Relaxed structures: BaScCuSe3

A uniaxial stress strained BaScCuSe3 along [100]. Positive strain is tensile. Indices refer to the conventional cell of the ordered crystal (Cmcm). The atoms and the rest of the lattice relaxed, so that the only stress is the imposed one.

BaScCuSe3 (Cmcm), relaxed in PBEsol (GPAW):
{"group": "Cmcm", "cell": {"a": 4.018, "b": 13.745, "c": 10.112}, "sites": [["Ba", "4c", 0, 0.2513, 0.75], ["Cu", "4c", 0, 0.4674, 0.25], ["Sc", "4a", 0, 0, 0], ["Se", "4c", 0, 0.0669, 0.25], ["Se", "8f", 0, 0.3696, 0.0517]]}

BaScCuSe3 (Cmcm), -3% uniaxial strain along [100], relaxed in r2SCAN (VASP):
{"group": "Cmcm", "cell": {"a": 3.943, "b": 14.098, "c": 10.282}, "sites": [["Ba", "4c", 0, 0.2531, 0.75], ["Cu", "4c", 0, 0.4647, 0.25], ["Sc", "4a", 0, 0, 0], ["Se", "4c", 0, 0.0653, 0.25], ["Se", "8f", 0, 0.3703, 0.0533]]}

BaScCuSe3 (Cmcm), -3% uniaxial strain along [100], relaxed in PBEsol (GPAW):
{"group": "Cmcm", "cell": {"a": 3.897, "b": 13.93, "c": 10.138}, "sites": [["Ba", "4c", 0, 0.252, 0.75], ["Cu", "4c", 0, 0.4646, 0.25], ["Sc", "4a", 0, 0, 0], ["Se", "4c", 0, 0.0663, 0.25], ["Se", "8f", 0, 0.369, 0.0515]]}

BaScCuSe3 (Cmcm), -1.5% uniaxial strain along [100], relaxed in r2SCAN (VASP):
{"group": "Cmcm", "cell": {"a": 4.004, "b": 14.009, "c": 10.269}, "sites": [["Ba", "4c", 0, 0.2527, 0.75], ["Cu", "4c", 0, 0.4662, 0.25], ["Sc", "4a", 0, 0, 0], ["Se", "4c", 0, 0.0656, 0.25], ["Se", "8f", 0, 0.3706, 0.0533]]}

BaScCuSe3 (Cmcm), -1.5% uniaxial strain along [100], relaxed in PBEsol (GPAW):
{"group": "Cmcm", "cell": {"a": 3.957, "b": 13.836, "c": 10.124}, "sites": [["Ba", "4c", 0, 0.2517, 0.75], ["Cu", "4c", 0, 0.4661, 0.25], ["Sc", "4a", 0, 0, 0], ["Se", "4c", 0, 0.0666, 0.25], ["Se", "8f", 0, 0.3693, 0.0516]]}

BaScCuSe3 (Cmcm), +1.5% uniaxial strain along [100], relaxed in r2SCAN (VASP):
{"group": "Cmcm", "cell": {"a": 4.126, "b": 13.844, "c": 10.239}, "sites": [["Ba", "4c", 0, 0.2522, 0.75], ["Cu", "4c", 0, 0.4682, 0.25], ["Sc", "4a", 0, 0, 0], ["Se", "4c", 0, 0.0658, 0.25], ["Se", "8f", 0, 0.371, 0.0532]]}

BaScCuSe3 (Cmcm), +1.5% uniaxial strain along [100], relaxed in PBEsol (GPAW):
{"group": "Cmcm", "cell": {"a": 4.078, "b": 13.656, "c": 10.099}, "sites": [["Ba", "4c", 0, 0.251, 0.75], ["Cu", "4c", 0, 0.4686, 0.25], ["Sc", "4a", 0, 0, 0], ["Se", "4c", 0, 0.0671, 0.25], ["Se", "8f", 0, 0.3698, 0.0517]]}

BaScCuSe3 (Cmcm), +3% uniaxial strain along [100], relaxed in r2SCAN (VASP):
{"group": "Cmcm", "cell": {"a": 4.187, "b": 13.763, "c": 10.223}, "sites": [["Ba", "4c", 0, 0.252, 0.75], ["Cu", "4c", 0, 0.4687, 0.25], ["Sc", "4a", 0, 0, 0], ["Se", "4c", 0, 0.0657, 0.25], ["Se", "8f", 0, 0.3711, 0.053]]}

BaScCuSe3 (Cmcm), +3% uniaxial strain along [100], relaxed in PBEsol (GPAW):
{"group": "Cmcm", "cell": {"a": 4.138, "b": 13.569, "c": 10.085}, "sites": [["Ba", "4c", 0, 0.2507, 0.75], ["Cu", "4c", 0, 0.4695, 0.25], ["Sc", "4a", 0, 0, 0], ["Se", "4c", 0, 0.0672, 0.25], ["Se", "8f", 0, 0.37, 0.0516]]}

BaScCuSe3 (Cmcm), +3% uniaxial strain along [100], other dimensions held, relaxed in r2SCAN (VASP):
{"group": "Cmcm", "cell": {"a": 4.187, "b": 13.928, "c": 10.253}, "sites": [["Ba", "4c", 0, 0.2523, 0.75], ["Cu", "4c", 0, 0.4689, 0.25], ["Sc", "4a", 0, 0, 0], ["Se", "4c", 0, 0.0656, 0.25], ["Se", "8f", 0, 0.372, 0.0535]]}

BaScCuSe3 (Cmcm), +3% uniaxial strain along [100], other dimensions held, relaxed in PBEsol (GPAW):
{"group": "Cmcm", "cell": {"a": 4.138, "b": 13.745, "c": 10.112}, "sites": [["Ba", "4c", 0, 0.2509, 0.75], ["Cu", "4c", 0, 0.47, 0.25], ["Sc", "4a", 0, 0, 0], ["Se", "4c", 0, 0.0673, 0.25], ["Se", "8f", 0, 0.3711, 0.0523]]}
